Relaxed structures: Fm-3m Li2O(111) on P63/mmc CuAlO2(10-10)

7 cells of Li2O(111) on 2 of CuAlO2(10-10), with [1-21] along [1-210]; the film is strained by +1.4% and +0.0% in the plane and −0.2% along its normal. The learned potential PET-MAD placed the film on the substrate, for up to three pairs of terminations. DFT then relaxed up to 6 Å on each side of the interface, with the rest of the substrate held and the rest of the film rigid, and the same atoms of each slab alone.

The strained slab of Fm-3m Li2O(111) alone (98 Li and 49 O atoms), relaxed in r2SCAN+rVV10:
147
Lattice="-5.667 0 0 -2.8335 -11.297 0 0 0 30.24" pbc="T T F"
Li -6.829 -10.08 6.647
Li -3.996 -8.466 6.647
Li -6.829 -6.853 6.647
Li -3.996 -5.239 6.647
Li -1.162 -3.625 6.647
Li -3.996 -2.011 6.647
Li -1.162 -0.397 6.647
O -3.054 -10.081 7.268
O -5.888 -8.467 7.268
O -3.054 -6.854 7.268
O -5.888 -5.24 7.268
O -3.054 -3.626 7.268
O -5.888 -2.012 7.268
O -3.054 -0.398 7.268
Li -4.946 -10.081 7.925
Li -7.78 -8.467 7.925
Li -4.946 -6.853 7.925
Li -2.113 -5.239 7.925
Li -4.946 -3.625 7.925
Li -2.113 -2.011 7.925
Li -4.946 -0.397 7.925
Li -3.062 -10.081 9.231
Li -5.895 -8.467 9.231
Li -3.062 -6.853 9.231
Li -5.895 -5.239 9.231
Li -3.062 -3.625 9.231
Li -5.895 -2.011 9.231
Li -3.062 -0.398 9.231
O -4.951 -10.081 9.886
O -7.785 -8.467 9.886
O -4.951 -6.853 9.886
O -2.118 -5.239 9.886
O -4.951 -3.626 9.886
O -2.118 -2.012 9.886
O -4.951 -0.398 9.886
Li -6.843 -10.081 10.531
Li -4.009 -8.467 10.531
Li -6.843 -6.853 10.531
Li -4.009 -5.239 10.531
Li -1.176 -3.625 10.531
Li -4.009 -2.011 10.531
Li -1.176 -0.398 10.531
Li -4.958 -10.081 11.832
Li -2.124 -8.467 11.832
Li -4.958 -6.853 11.832
Li -2.124 -5.239 11.832
Li -4.958 -3.625 11.832
Li -2.124 -2.011 11.832
Li -4.958 -0.398 11.832
O -6.847 -10.081 12.49
O -4.013 -8.467 12.49
O -6.847 -6.853 12.49
O -4.013 -5.239 12.49
O -1.18 -3.625 12.49
O -4.013 -2.011 12.49
O -1.18 -0.398 12.49
Li -3.069 -10.081 13.147
Li -5.902 -8.467 13.147
Li -3.069 -6.853 13.147
Li -5.902 -5.239 13.147
Li -3.069 -3.625 13.147
Li -5.902 -2.011 13.147
Li -3.069 -0.398 13.147
Li -6.847 -10.081 14.462
Li -4.013 -8.467 14.462
Li -6.847 -6.853 14.462
Li -4.013 -5.239 14.462
Li -1.18 -3.625 14.462
Li -4.013 -2.011 14.462
Li -1.18 -0.398 14.462
O -3.069 -10.081 15.12
O -5.902 -8.467 15.12
O -3.069 -6.853 15.12
O -5.902 -5.239 15.12
O -3.069 -3.625 15.12
O -5.902 -2.011 15.12
O -3.069 -0.398 15.12
Li -4.958 -10.081 15.778
Li -2.124 -8.467 15.778
Li -4.958 -6.853 15.778
Li -2.124 -5.239 15.778
Li -4.958 -3.625 15.778
Li -2.124 -2.011 15.778
Li -4.958 -0.398 15.778
Li -3.069 -10.081 17.093
Li -5.902 -8.467 17.093
Li -3.069 -6.853 17.093
Li -5.902 -5.239 17.093
Li -3.069 -3.625 17.093
Li -5.902 -2.011 17.093
Li -3.069 -0.398 17.093
O -4.958 -10.081 17.75
O -2.124 -8.467 17.75
O -4.958 -6.853 17.75
O -2.124 -5.239 17.75
O -4.958 -3.625 17.75
O -2.124 -2.011 17.75
O -4.958 -0.398 17.75
Li -6.847 -10.081 18.408
Li -4.013 -8.467 18.408
Li -6.847 -6.853 18.408
Li -4.013 -5.239 18.408
Li -1.18 -3.625 18.408
Li -4.013 -2.011 18.408
Li -1.18 -0.398 18.408
Li -4.962 -10.083 19.709
Li -2.128 -8.469 19.709
Li -4.962 -6.855 19.709
Li -2.128 -5.241 19.709
Li -4.962 -3.628 19.709
Li -2.128 -2.014 19.709
Li -4.962 -0.4 19.709
O -6.847 -10.082 20.354
O -4.013 -8.468 20.354
O -6.847 -6.854 20.354
O -4.013 -5.24 20.354
O -1.18 -3.626 20.354
O -4.013 -2.013 20.354
O -1.18 -0.399 20.354
Li -3.076 -10.084 21.008
Li -5.91 -8.471 21.008
Li -3.076 -6.857 21.008
Li -5.91 -5.243 21.008
Li -3.076 -3.629 21.008
Li -5.91 -2.015 21.008
Li -3.076 -0.401 21.008
Li -6.855 -10.082 22.315
Li -4.021 -8.468 22.315
Li -6.855 -6.854 22.315
Li -4.022 -5.24 22.315
Li -1.188 -3.627 22.315
Li -4.022 -2.013 22.315
Li -1.188 -0.399 22.315
O -3.08 -10.084 22.971
O -5.914 -8.47 22.971
O -3.08 -6.856 22.971
O -5.914 -5.242 22.971
O -3.08 -3.628 22.971
O -5.914 -2.014 22.971
O -3.08 -0.4 22.971
Li -4.975 -10.085 23.593
Li -2.142 -8.471 23.593
Li -4.975 -6.857 23.593
Li -2.142 -5.244 23.593
Li -4.975 -3.63 23.593
Li -2.142 -2.016 23.593
Li -4.975 -0.402 23.593
